Relaxed structures: In0.6875Al0.3125As0.75P0.25/In0.375Al0.25Ga0.375As on InP(001)

Each layer is strained to the substrate's lattice, and an alloy is one quasirandom cell.

A superlattice of the two layers (Al12As42Ga7In29P6), relaxed in r2SCAN:
96
Lattice="8.3226 0 0 0 8.3226 0 0 0 34.9869" pbc="T T T"
In 4.194 4.216 0.742
In 4.203 8.256 0.732
In 8.285 8.265 0.733
Al 8.273 4.207 0.752
P 6.334 4.203 2.126
As 1.981 4.198 2.153
As 2.097 8.295 2.247
P 6.231 8.286 2.23
In 6.235 2.113 3.592
In 2.104 2.111 3.728
In 6.245 6.212 3.691
In 2.096 6.218 3.795
As 8.281 2.068 5.179
As 4.22 2.181 5.273
As 4.202 6.143 5.333
As 8.298 6.253 5.269
Al 4.204 4.145 6.744
In 8.288 4.13 6.74
In 4.235 0.015 6.785
In 8.253 0.031 6.778
As 2.176 4.061 8.136
As 6.152 4.165 8.248
As 2.066 0.09 8.255
P 6.262 8.314 8.353
Al 2.075 2.112 9.607
Al 6.246 2.059 9.56
In 2.031 6.2 9.647
Al 6.286 6.256 9.604
As 4.178 2.073 10.877
As 8.299 2.188 10.938
P 8.194 6.144 11.036
As 4.278 6.254 10.98
Al 8.238 4.184 12.405
In 8.263 8.316 12.423
In 4.217 0.035 12.485
In 4.231 4.133 12.461
As 1.963 4.153 13.785
As 2.072 0.015 13.937
P 6.359 4.133 13.857
P 6.251 0.031 13.976
In 6.255 6.209 15.333
In 2.068 2.134 15.45
In 6.27 2.118 15.421
In 2.082 6.195 15.397
As 4.186 6.129 16.923
As 8.311 6.238 16.905
As 8.32 2.085 17.016
As 4.177 2.194 17.011
Al 4.173 4.204 18.424
In 4.169 8.284 18.417
In 8.319 4.208 18.504
In 8.32 8.276 18.496
As 2.215 4.274 19.898
As 6.116 4.265 19.914
As 2.104 8.218 20.017
As 6.222 8.217 20.026
In 2.128 2.119 21.388
In 6.198 2.114 21.4
Al 2.12 6.207 21.403
Ga 6.195 6.204 21.418
As 0.001 6.133 22.715
As 4.155 6.237 22.84
As 0.004 2.186 22.873
As 4.161 2.076 22.996
Ga 0 4.197 24.237
In 0.006 8.284 24.242
Ga 4.158 4.189 24.253
Ga 4.161 8.288 24.262
As 2.081 4.176 25.605
As 6.237 4.177 25.596
As 2.189 8.316 25.708
As 6.14 8.315 25.695
Al 2.115 2.114 26.988
Ga 6.2 2.115 26.993
Al 2.115 6.217 26.98
Ga 6.196 6.215 26.985
As -0.001 6.243 28.216
As 0 2.079 28.267
As 4.153 2.187 28.415
As 4.151 6.136 28.369
In 0.004 4.19 29.801
In 8.322 8.291 29.806
Al 4.159 4.192 29.852
In 4.153 8.296 29.86
As 2.164 4.257 31.285
As 6.161 4.251 31.265
As 2.048 8.231 31.407
As 6.265 8.229 31.386
In 2.06 2.119 32.8
In 6.255 2.116 32.774
Al 2.064 6.205 32.774
Ga 6.248 6.2 32.755
As 4.164 6.232 34.077
As 8.31 6.12 34.165
As 4.17 2.078 34.288
As 8.306 2.189 34.37
